Relaxed structures from a DFT study of the aqueous equilibrium [Co(H2O)6]²⁺ + C2H2O2S²⁻ ⇌ [Co(C2H2O2S)(H2O)4] + 2 H2O; ligand, in any protonation state: thioglycolate

They can include metastable forms and fragments. Learned potentials proposed many of the starting structures.

A dissolved species (2 C, 1 Co, 10 H, 6 O and 1 S atoms, quartet), relaxed in B3LYP-D4 in a continuum of water:
20
pbc="F F F"
Co 0.112 0.338 -0.217
S -0.104 -1.622 -1.444
C -0.152 -2.675 0.057
C 0.615 -2.125 1.264
O 0.84 -0.868 1.323
O 0.96 -2.929 2.16
H -1.196 -2.803 0.392
H 0.232 -3.679 -0.171
O -0.65 1.765 -1.715
O 2.07 0.997 -0.974
O 0.321 2.095 1.07
O -1.893 0.241 0.764
H -1.298 1.366 -2.317
H 2.568 0.229 -1.296
H -2.586 0.028 0.118
H 0.357 1.878 2.015
H 1.949 1.559 -1.757
H -1.11 2.525 -1.323
H 1.134 2.596 0.894
H -2.17 1.084 1.157

A dissolved species (2 C, 1 Co, 12 H, 7 O and 1 S atoms, quartet), relaxed in B3LYP-D4 in a continuum of water:
23
pbc="F F F"
Co -0.347 0.092 0.59
S -0.368 -1.8 -0.767
C 0.737 -1.643 -2.243
C 1.78 -0.553 -2.05
O 1.556 0.587 -2.559
O 2.794 -0.813 -1.335
H 0.121 -1.423 -3.125
H 1.236 -2.612 -2.383
O -2.551 0.19 0.634
O -0.457 -1.069 2.445
O -0.496 1.8 1.967
O -0.246 1.674 -0.898
O 1.79 0.351 0.903
H 0.37 1.374 -1.617
H -0.102 -1.964 2.326
H -1.26 1.791 2.565
H 2.044 1.287 0.918
H -2.92 -0.489 0.046
H -1.105 1.804 -1.329
H -0.563 2.639 1.482
H -2.961 0.025 1.499
H -1.361 -1.2 2.774
H 2.307 -0.047 0.158

A dissolved species (2 C, 1 Co, 6 H, 4 O and 1 S atoms, quartet), relaxed in B3LYP-D4 in a continuum of water:
14
pbc="F F F"
Co 0.396 -0.009 0.634
S -1.368 -1.361 0.274
C -1.709 -0.651 -1.388
C -0.58 0.164 -2.022
O 0.394 0.557 -1.275
O -0.66 0.45 -3.23
H -1.978 -1.46 -2.082
H -2.58 0.022 -1.33
O 2.121 -0.907 1.305
O 0.664 1.735 1.682
H 0.068 2.471 1.462
H 2.255 -1.837 1.06
H 0.668 1.679 2.653
H 2.309 -0.852 2.257

A dissolved species (2 C, 1 Co, 8 H, 5 O and 1 S atoms, quartet), relaxed in B3LYP-D4 in a continuum of water:
17
pbc="F F F"
Co 0.091 -0.884 -0.568
S -1.286 0.87 -0.897
C -1.362 1.6 0.801
C -0.227 2.599 1.032
O 0.94 2.134 1.268
O -0.486 3.824 0.977
H -2.327 2.112 0.897
H -1.312 0.798 1.551
O -0.462 -2.774 -0.012
O 1.141 -1.41 -2.259
O 1.396 -0.33 0.881
H -1.05 -3.256 -0.619
H -0.858 -2.871 0.871
H 1.55 -0.687 -2.764
H 0.67 -1.955 -2.912
H 1.246 0.676 1.074
H 2.337 -0.445 0.677

A dissolved species (2 C, 1 Co, 12 H, 7 O and 1 S atoms, quartet), relaxed in B3LYP-D4 in a continuum of water:
23
pbc="F F F"
Co -0.355 0.087 0.589
S -0.347 -1.817 -0.748
C 0.729 -1.612 -2.238
C 1.808 -0.562 -2.02
O 1.628 0.592 -2.514
O 2.807 -0.867 -1.303
H 0.103 -1.334 -3.096
H 1.199 -2.586 -2.436
O -2.556 0.206 0.619
O -0.502 -1.048 2.457
O -0.498 1.815 1.946
O -0.255 1.644 -0.926
O 1.781 0.342 0.92
H 0.393 1.352 -1.621
H -0.019 -1.889 2.408
H -1.247 1.799 2.563
H 2.043 1.276 0.924
H -2.937 -0.477 0.045
H -1.105 1.731 -1.386
H -0.591 2.646 1.455
H -2.975 0.073 1.485
H -1.412 -1.297 2.685
H 2.308 -0.074 0.192

A dissolved species with 12 outer waters (2 C, 1 Co, 34 H, 18 O and 1 S atoms, quartet), relaxed in B3LYP-D4 in a continuum of water:
56
pbc="F F F"
Co -0.071 -0.124 -0.17
S -0.228 -1.763 -1.966
C 0.647 -3.092 -1.058
C 1.217 -2.714 0.309
O 0.885 -1.617 0.856
O 1.997 -3.534 0.86
H -0.043 -3.933 -0.884
H 1.474 -3.486 -1.667
O -0.899 1.511 -1.212
O 1.886 0.707 -0.766
O 0.07 1.168 1.606
O -1.994 -0.705 0.717
H -1.08 1.328 -2.168
H 2.654 0.365 -0.233
H -2.649 -1.009 0.048
H 0.665 0.784 2.304
H 2.083 0.506 -1.711
H -1.744 1.885 -0.871
H 0.526 1.991 1.322
H -2.407 0.032 1.229
O -4.13 0.605 -2.488
H -3.959 -0.306 -2.143
H -4.996 0.573 -2.92
O 2.116 -0.154 -3.361
H 1.36 -0.739 -3.097
H 1.741 0.456 -4.016
O -1.716 1.041 -3.772
H -2.635 0.859 -3.463
H -1.413 0.21 -4.167
O 3.311 -1.964 2.63
H 2.833 -2.63 2.063
H 3.983 -2.455 3.125
O -2.666 1.589 2.039
H -2.967 1.997 1.199
H -1.685 1.632 2.004
O -1.695 -3.068 2.194
H -2.59 -3.261 2.509
H -1.785 -2.219 1.704
O -3.322 -1.765 -1.438
H -2.392 -1.969 -1.725
H -3.795 -2.611 -1.418
O 4.011 0.01 0.772
H 3.999 0.816 1.333
H 3.822 -0.722 1.403
O -3.426 2.404 -0.53
H -3.814 1.803 -1.213
H -3.641 3.305 -0.815
O 1.713 3.107 0.5
H 1.516 3.923 0.017
H 1.824 2.394 -0.174
O 1.874 0.327 3.471
H 2.518 1.026 3.227
H 2.324 -0.511 3.23
O 3.554 2.286 2.351
H 2.963 2.769 1.725
H 4.178 2.94 2.7
